Relaxed surfaces of Hf4SiC2 (Cmcm)

Miller indices refer to the conventional cell with roughly a = 3.4 Å, b = 11.1 Å, c = 11.6 Å. A slab's termination, or an adsorbate's site, needn't be the most stable one. Unless it was free, the lattice is the bulk crystal's, which may come from another functional.

A (130) slab with H added as an adsorbate (C16HHf32Si8), relaxed in r2SCAN with the first 28 atoms held:
57
Lattice="7.5119 0 0 0 11.5235 0 0 0 24.1012" pbc="T T F"
Si 7.32 8.643 6.052
Hf 2.393 8.643 6.447
Hf 5.156 7.029 6.678
Hf 5.156 10.256 6.678
C 2.97 6.518 6.875
C 2.97 10.767 6.875
C 5.91 0.71 7.228
C 5.91 5.052 7.228
Hf 0.645 5.845 7.233
Hf 0.645 11.44 7.233
Si 1.571 2.881 7.458
Hf 3.736 1.225 7.613
Hf 3.736 4.537 7.613
Hf 6.466 2.881 7.687
Hf 0.146 8.643 8.821
Si 5.032 8.643 8.789
Hf 2.852 7.036 9.104
Hf 2.852 10.249 9.104
C 0.633 6.46 9.338
C 0.633 10.826 9.338
Hf 5.914 5.774 9.587
Hf 5.914 11.511 9.587
C 3.673 0.712 9.78
C 3.673 5.05 9.78
Hf 1.472 1.277 10.028
Hf 1.472 4.485 10.028
Hf 4.212 2.881 10.227
Si 6.811 2.881 10.285
Si 2.721 8.643 11.317
Hf 5.319 8.643 11.378
Hf 0.547 7.039 11.574
Hf 0.547 10.246 11.574
C 5.861 6.476 11.828
C 5.861 10.81 11.828
Hf 3.621 0.022 12.02
Hf 3.621 5.74 12.02
C 1.384 0.697 12.264
C 1.384 5.065 12.264
Hf 6.675 1.276 12.495
Hf 6.675 4.486 12.495
Hf 1.867 2.881 12.774
Si 4.489 2.881 12.799
Hf 3.058 8.643 13.919
Hf 5.787 6.979 13.998
Hf 5.787 10.306 13.998
Si 0.443 8.642 14.143
Hf 1.383 0.1 14.374
Hf 1.383 5.662 14.374
C 3.618 6.475 14.383
C 3.618 10.811 14.383
C 6.577 0.749 14.707
C 6.577 5.014 14.707
Hf 4.389 1.293 14.924
Hf 4.389 4.469 14.925
Hf 7.128 2.881 15.16
Si 2.19 2.881 15.52
H 5.286 2.881 16.039

A (130) slab with H added as an adsorbate (C16HHf32Si8), relaxed in r2SCAN with the first 28 atoms held:
57
Lattice="7.5119 0 0 0 11.5235 0 0 0 24.1012" pbc="T T F"
Si 7.32 8.643 6.052
Hf 2.393 8.643 6.447
Hf 5.156 7.029 6.678
Hf 5.156 10.256 6.678
C 2.97 6.518 6.875
C 2.97 10.767 6.875
C 5.91 0.71 7.228
C 5.91 5.052 7.228
Hf 0.645 5.845 7.233
Hf 0.645 11.44 7.233
Si 1.571 2.881 7.458
Hf 3.736 1.225 7.613
Hf 3.736 4.537 7.613
Hf 6.466 2.881 7.687
Hf 0.146 8.643 8.821
Si 5.032 8.643 8.789
Hf 2.852 7.036 9.104
Hf 2.852 10.249 9.104
C 0.633 6.46 9.338
C 0.633 10.826 9.338
Hf 5.914 5.774 9.587
Hf 5.914 11.511 9.587
C 3.673 0.712 9.78
C 3.673 5.05 9.78
Hf 1.472 1.277 10.028
Hf 1.472 4.485 10.028
Hf 4.212 2.881 10.227
Si 6.811 2.881 10.285
Si 2.721 8.643 11.323
Hf 5.32 8.643 11.355
Hf 0.545 7.043 11.571
Hf 0.545 10.242 11.571
C 5.864 6.485 11.826
C 5.864 10.801 11.828
Hf 3.619 0.002 12.016
Hf 3.62 5.76 12.015
C 1.386 0.699 12.263
C 1.386 5.063 12.263
Hf 6.676 1.265 12.5
Hf 6.676 4.497 12.5
Hf 1.868 2.881 12.774
Si 4.5 2.881 12.814
Hf 3.112 8.644 13.934
Hf 5.788 7.012 14.016
Hf 5.786 10.271 14.018
Si 0.476 8.642 14.102
C 3.594 6.422 14.346
C 3.592 10.864 14.347
Hf 1.377 0.071 14.362
Hf 1.377 5.692 14.362
C 6.556 0.753 14.727
C 6.556 5.009 14.727
Hf 4.378 1.271 14.924
Hf 4.378 4.492 14.925
H 4.931 8.643 14.885
Hf 7.14 2.881 15.14
Si 2.209 2.881 15.546

A (130) slab with N added as an adsorbate (C16Hf32NSi8), relaxed in r2SCAN with the first 28 atoms held:
57
Lattice="7.5119 0 0 0 11.5235 0 0 0 24.1012" pbc="T T F"
Si 7.32 8.643 6.052
Hf 2.393 8.643 6.447
Hf 5.156 7.029 6.678
Hf 5.156 10.256 6.678
C 2.97 6.518 6.875
C 2.97 10.767 6.875
C 5.91 0.71 7.228
C 5.91 5.052 7.228
Hf 0.645 5.845 7.233
Hf 0.645 11.44 7.233
Si 1.571 2.881 7.458
Hf 3.736 1.225 7.613
Hf 3.736 4.537 7.613
Hf 6.466 2.881 7.687
Hf 0.146 8.643 8.821
Si 5.032 8.643 8.789
Hf 2.852 7.036 9.104
Hf 2.852 10.249 9.104
C 0.633 6.46 9.338
C 0.633 10.826 9.338
Hf 5.914 5.774 9.587
Hf 5.914 11.511 9.587
C 3.673 0.712 9.78
C 3.673 5.05 9.78
Hf 1.472 1.277 10.028
Hf 1.472 4.485 10.028
Hf 4.212 2.881 10.227
Si 6.811 2.881 10.285
Si 2.735 8.642 11.315
Hf 5.337 8.642 11.371
Hf 0.555 7.042 11.554
Hf 0.555 10.243 11.554
C 5.867 6.468 11.839
C 5.867 10.817 11.839
Hf 3.618 0.006 12.011
Hf 3.618 5.755 12.011
C 1.387 0.702 12.282
C 1.387 5.06 12.282
Hf 6.684 1.268 12.49
Hf 6.684 4.494 12.49
Hf 1.898 2.881 12.76
Si 4.515 2.881 12.837
Hf 3.026 8.642 13.91
Hf 5.767 6.981 13.999
Hf 5.767 10.304 13.999
Si 0.412 8.644 14.15
Hf 1.397 0.117 14.385
Hf 1.397 5.645 14.385
C 3.603 6.489 14.366
C 3.604 10.796 14.365
C 6.594 0.716 14.65
C 6.594 5.045 14.65
Hf 4.431 1.312 15.06
Hf 4.431 4.45 15.06
Hf 7.023 2.881 15.261
Si 2.096 2.88 15.437
N 5.202 2.881 16.123

A (130) slab with N added as an adsorbate (C16Hf32NSi8), relaxed in r2SCAN with the first 28 atoms held:
57
Lattice="7.5119 0 0 0 11.5235 0 0 0 24.1012" pbc="T T F"
Si 7.32 8.643 6.052
Hf 2.393 8.643 6.447
Hf 5.156 7.029 6.678
Hf 5.156 10.256 6.678
C 2.97 6.518 6.875
C 2.97 10.767 6.875
C 5.91 0.71 7.228
C 5.91 5.052 7.228
Hf 0.645 5.845 7.233
Hf 0.645 11.44 7.233
Si 1.571 2.881 7.458
Hf 3.736 1.225 7.613
Hf 3.736 4.537 7.613
Hf 6.466 2.881 7.687
Hf 0.146 8.643 8.821
Si 5.032 8.643 8.789
Hf 2.852 7.036 9.104
Hf 2.852 10.249 9.104
C 0.633 6.46 9.338
C 0.633 10.826 9.338
Hf 5.914 5.774 9.587
Hf 5.914 11.511 9.587
C 3.673 0.712 9.78
C 3.673 5.05 9.78
Hf 1.472 1.277 10.028
Hf 1.472 4.485 10.028
Hf 4.212 2.881 10.227
Si 6.811 2.881 10.285
Si 2.739 8.66 11.319
Hf 5.344 8.638 11.375
Hf 0.541 10.251 11.547
Hf 0.571 7.033 11.558
C 5.895 6.466 11.82
C 5.863 10.82 11.834
Hf 3.651 5.745 12.009
Hf 3.613 11.505 11.98
C 1.373 0.7 12.257
C 1.432 5.055 12.276
Hf 6.653 1.295 12.497
Hf 6.729 4.47 12.514
Si 4.49 2.927 12.807
Hf 1.904 2.861 12.933
Hf 3.084 8.632 13.905
Hf 5.844 7.011 13.969
Hf 5.763 10.339 14.014
Si 0.456 8.654 14.123
C 3.602 10.822 14.334
Hf 1.349 0.035 14.353
Hf 1.41 5.69 14.389
C 3.68 6.492 14.364
C 6.497 0.773 14.712
C 6.663 5.016 14.728
Hf 4.189 1.347 14.913
Hf 4.538 4.553 14.92
N 1.892 1.851 15.13
Hf 7.314 2.808 15.171
Si 2.344 3.446 15.794

A (130) slab with OH added as an adsorbate (C16HHf32OSi8), relaxed in r2SCAN with the first 28 atoms held:
58
Lattice="7.5119 0 0 0 11.5235 0 0 0 24.1012" pbc="T T F"
Si 7.32 8.643 6.052
Hf 2.393 8.643 6.447
Hf 5.156 7.029 6.678
Hf 5.156 10.256 6.678
C 2.97 6.518 6.875
C 2.97 10.767 6.875
C 5.91 0.71 7.228
C 5.91 5.052 7.228
Hf 0.645 5.845 7.233
Hf 0.645 11.44 7.233
Si 1.571 2.881 7.458
Hf 3.736 1.225 7.613
Hf 3.736 4.537 7.613
Hf 6.466 2.881 7.687
Hf 0.146 8.643 8.821
Si 5.032 8.643 8.789
Hf 2.852 7.036 9.104
Hf 2.852 10.249 9.104
C 0.633 6.46 9.338
C 0.633 10.826 9.338
Hf 5.914 5.774 9.587
Hf 5.914 11.511 9.587
C 3.673 0.712 9.78
C 3.673 5.05 9.78
Hf 1.472 1.277 10.028
Hf 1.472 4.485 10.028
Hf 4.212 2.881 10.227
Si 6.811 2.881 10.285
Si 2.721 8.643 11.32
Hf 5.319 8.643 11.378
Hf 0.548 7.039 11.571
Hf 0.548 10.247 11.571
C 5.863 6.475 11.827
C 5.863 10.81 11.827
Hf 3.622 0.023 12.02
Hf 3.622 5.739 12.02
C 1.381 0.698 12.263
C 1.381 5.064 12.263
Hf 6.673 1.278 12.494
Hf 6.674 4.484 12.494
Hf 1.871 2.881 12.766
Si 4.484 2.883 12.811
Hf 3.059 8.642 13.924
Hf 5.791 6.979 13.996
Hf 5.791 10.306 13.995
Si 0.445 8.643 14.149
Hf 1.385 0.107 14.371
Hf 1.385 5.654 14.371
C 3.621 6.472 14.388
C 3.622 10.813 14.388
C 6.583 0.741 14.686
C 6.583 5.02 14.686
Hf 4.387 1.286 14.929
Hf 4.388 4.477 14.933
Hf 7.105 2.881 15.202
Si 2.145 2.88 15.514
O 5.296 2.88 16.378
H 5.049 2.877 17.306

A (130) slab with OH added as an adsorbate (C16HHf32OSi8), relaxed in r2SCAN with the first 28 atoms held:
58
Lattice="7.5119 0 0 0 11.5235 0 0 0 24.1012" pbc="T T F"
Si 7.32 8.643 6.052
Hf 2.393 8.643 6.447
Hf 5.156 7.029 6.678
Hf 5.156 10.256 6.678
C 2.97 6.518 6.875
C 2.97 10.767 6.875
C 5.91 0.71 7.228
C 5.91 5.052 7.228
Hf 0.645 5.845 7.233
Hf 0.645 11.44 7.233
Si 1.571 2.881 7.458
Hf 3.736 1.225 7.613
Hf 3.736 4.537 7.613
Hf 6.466 2.881 7.687
Hf 0.146 8.643 8.821
Si 5.032 8.643 8.789
Hf 2.852 7.036 9.104
Hf 2.852 10.249 9.104
C 0.633 6.46 9.338
C 0.633 10.826 9.338
Hf 5.914 5.774 9.587
Hf 5.914 11.511 9.587
C 3.673 0.712 9.78
C 3.673 5.05 9.78
Hf 1.472 1.277 10.028
Hf 1.472 4.485 10.028
Hf 4.212 2.881 10.227
Si 6.811 2.881 10.285
Si 2.725 8.643 11.332
Hf 5.322 8.642 11.38
Hf 0.545 7.041 11.57
Hf 0.545 10.244 11.57
C 5.871 6.483 11.835
C 5.871 10.802 11.835
Hf 3.623 0.005 12.014
Hf 3.623 5.756 12.014
C 1.384 0.703 12.258
C 1.384 5.059 12.258
Hf 6.672 1.264 12.497
Hf 6.672 4.497 12.497
Hf 1.861 2.881 12.771
Si 4.495 2.881 12.807
Hf 5.792 7.003 14.05
Hf 3.127 8.642 13.957
Hf 5.792 10.282 14.05
Si 0.51 8.642 14.064
C 3.57 6.374 14.321
C 3.57 10.91 14.321
Hf 1.375 0.071 14.353
Hf 1.375 5.691 14.353
C 6.551 0.751 14.73
C 6.551 5.011 14.731
Hf 4.367 1.286 14.919
Hf 4.367 4.475 14.919
Hf 7.13 2.881 15.138
O 4.941 8.642 15.294
Si 2.194 2.88 15.553
H 4.859 8.643 16.251

A (130) slab with S added as an adsorbate (C16Hf32SSi8), relaxed in r2SCAN with the first 28 atoms held:
57
Lattice="7.5119 0 0 0 11.5235 0 0 0 24.1012" pbc="T T F"
Si 7.32 8.643 6.052
Hf 2.393 8.643 6.447
Hf 5.156 7.029 6.678
Hf 5.156 10.256 6.678
C 2.97 6.518 6.875
C 2.97 10.767 6.875
C 5.91 0.71 7.228
C 5.91 5.052 7.228
Hf 0.645 5.845 7.233
Hf 0.645 11.44 7.233
Si 1.571 2.881 7.458
Hf 3.736 1.225 7.613
Hf 3.736 4.537 7.613
Hf 6.466 2.881 7.687
Hf 0.146 8.643 8.821
Si 5.032 8.643 8.789
Hf 2.852 7.036 9.104
Hf 2.852 10.249 9.104
C 0.633 6.46 9.338
C 0.633 10.826 9.338
Hf 5.914 5.774 9.587
Hf 5.914 11.511 9.587
C 3.673 0.712 9.78
C 3.673 5.05 9.78
Hf 1.472 1.277 10.028
Hf 1.472 4.485 10.028
Hf 4.212 2.881 10.227
Si 6.811 2.881 10.285
Si 2.725 8.643 11.318
Hf 5.325 8.643 11.375
Hf 0.548 7.041 11.567
Hf 0.548 10.244 11.567
C 5.859 6.469 11.832
C 5.859 10.816 11.832
Hf 3.618 0.014 12.015
Hf 3.618 5.747 12.015
C 1.382 0.699 12.268
C 1.382 5.062 12.269
Hf 6.674 1.273 12.491
Hf 6.674 4.489 12.491
Hf 1.888 2.881 12.743
Si 4.499 2.88 12.841
Hf 3.044 8.643 13.922
Hf 5.784 6.982 13.997
Hf 5.784 10.303 13.996
Si 0.433 8.642 14.143
Hf 1.379 0.112 14.37
Hf 1.379 5.649 14.37
C 3.617 6.483 14.391
C 3.618 10.801 14.392
C 6.572 0.742 14.657
C 6.571 5.019 14.657
Hf 4.387 1.273 15.012
Hf 4.386 4.488 15.011
Hf 7.063 2.881 15.251
Si 2.12 2.881 15.418
S 5.211 2.882 16.877

A (130) slab with CO added as an adsorbate (C17Hf32OSi8), relaxed in r2SCAN with the first 28 atoms held:
58
Lattice="7.5119 0 0 0 11.5235 0 0 0 24.1012" pbc="T T F"
Si 7.32 8.643 6.052
Hf 2.393 8.643 6.447
Hf 5.156 7.029 6.678
Hf 5.156 10.256 6.678
C 2.97 6.518 6.875
C 2.97 10.767 6.875
C 5.91 0.71 7.228
C 5.91 5.052 7.228
Hf 0.645 5.845 7.233
Hf 0.645 11.44 7.233
Si 1.571 2.881 7.458
Hf 3.736 1.225 7.613
Hf 3.736 4.537 7.613
Hf 6.466 2.881 7.687
Hf 0.146 8.643 8.821
Si 5.032 8.643 8.789
Hf 2.852 7.036 9.104
Hf 2.852 10.249 9.104
C 0.633 6.46 9.338
C 0.633 10.826 9.338
Hf 5.914 5.774 9.587
Hf 5.914 11.511 9.587
C 3.673 0.712 9.78
C 3.673 5.05 9.78
Hf 1.472 1.277 10.028
Hf 1.472 4.485 10.028
Hf 4.212 2.881 10.227
Si 6.811 2.881 10.285
Si 2.737 8.638 11.301
Hf 5.348 8.643 11.359
Hf 0.55 7.031 11.54
Hf 0.573 10.254 11.55
C 5.869 6.454 11.822
C 5.893 10.818 11.809
Hf 3.645 0.018 12.006
Hf 3.6 5.784 11.987
C 1.428 0.716 12.286
C 1.357 5.065 12.275
Hf 6.73 1.289 12.508
Hf 6.68 4.46 12.5
Si 4.511 2.832 12.864
Hf 1.922 2.932 12.999
Hf 3.078 8.644 13.873
Hf 5.842 10.255 13.946
Hf 5.776 6.948 13.984
Si 0.455 8.611 14.113
C 3.646 6.512 14.222
C 3.682 10.772 14.324
Hf 1.389 0.02 14.374
Hf 1.331 5.757 14.41
C 6.631 0.697 14.715
C 6.48 4.991 14.704
Hf 4.511 1.168 14.938
Hf 4.138 4.491 15.012
Hf 7.22 2.92 15.189
C 1.855 3.797 15.315
Si 2.234 2.077 15.874
O 2.355 4.915 16.102

A (130) slab with CO added as an adsorbate (C17Hf32OSi8), relaxed in r2SCAN with the first 28 atoms held:
58
Lattice="7.5119 0 0 0 11.5235 0 0 0 24.1012" pbc="T T F"
Si 7.32 8.643 6.052
Hf 2.393 8.643 6.447
Hf 5.156 7.029 6.678
Hf 5.156 10.256 6.678
C 2.97 6.518 6.875
C 2.97 10.767 6.875
C 5.91 0.71 7.228
C 5.91 5.052 7.228
Hf 0.645 5.845 7.233
Hf 0.645 11.44 7.233
Si 1.571 2.881 7.458
Hf 3.736 1.225 7.613
Hf 3.736 4.537 7.613
Hf 6.466 2.881 7.687
Hf 0.146 8.643 8.821
Si 5.032 8.643 8.789
Hf 2.852 7.036 9.104
Hf 2.852 10.249 9.104
C 0.633 6.46 9.338
C 0.633 10.826 9.338
Hf 5.914 5.774 9.587
Hf 5.914 11.511 9.587
C 3.673 0.712 9.78
C 3.673 5.05 9.78
Hf 1.472 1.277 10.028
Hf 1.472 4.485 10.028
Hf 4.212 2.881 10.227
Si 6.811 2.881 10.285
Si 2.729 8.644 11.31
Hf 5.331 8.641 11.369
Hf 0.55 7.039 11.561
Hf 0.553 10.244 11.562
C 5.861 6.465 11.838
C 5.862 10.82 11.83
Hf 3.62 0.016 12.014
Hf 3.616 5.751 12.006
C 1.388 0.7 12.277
C 1.388 5.06 12.277
Hf 6.689 1.275 12.491
Hf 6.684 4.483 12.492
Hf 1.889 2.88 12.757
Si 4.507 2.856 12.845
Hf 3.041 8.645 13.91
Hf 5.777 6.981 13.991
Hf 5.786 10.29 13.974
Si 0.431 8.643 14.132
C 3.599 6.512 14.345
C 3.602 10.795 14.335
Hf 1.375 0.094 14.374
Hf 1.387 5.656 14.381
C 6.56 0.736 14.672
C 6.592 5.024 14.674
Hf 4.395 4.484 14.998
Hf 4.398 1.217 15.058
Hf 7.012 2.897 15.253
Si 2.111 2.95 15.438
C 4.867 3.027 16.426
O 5.054 1.949 17.059
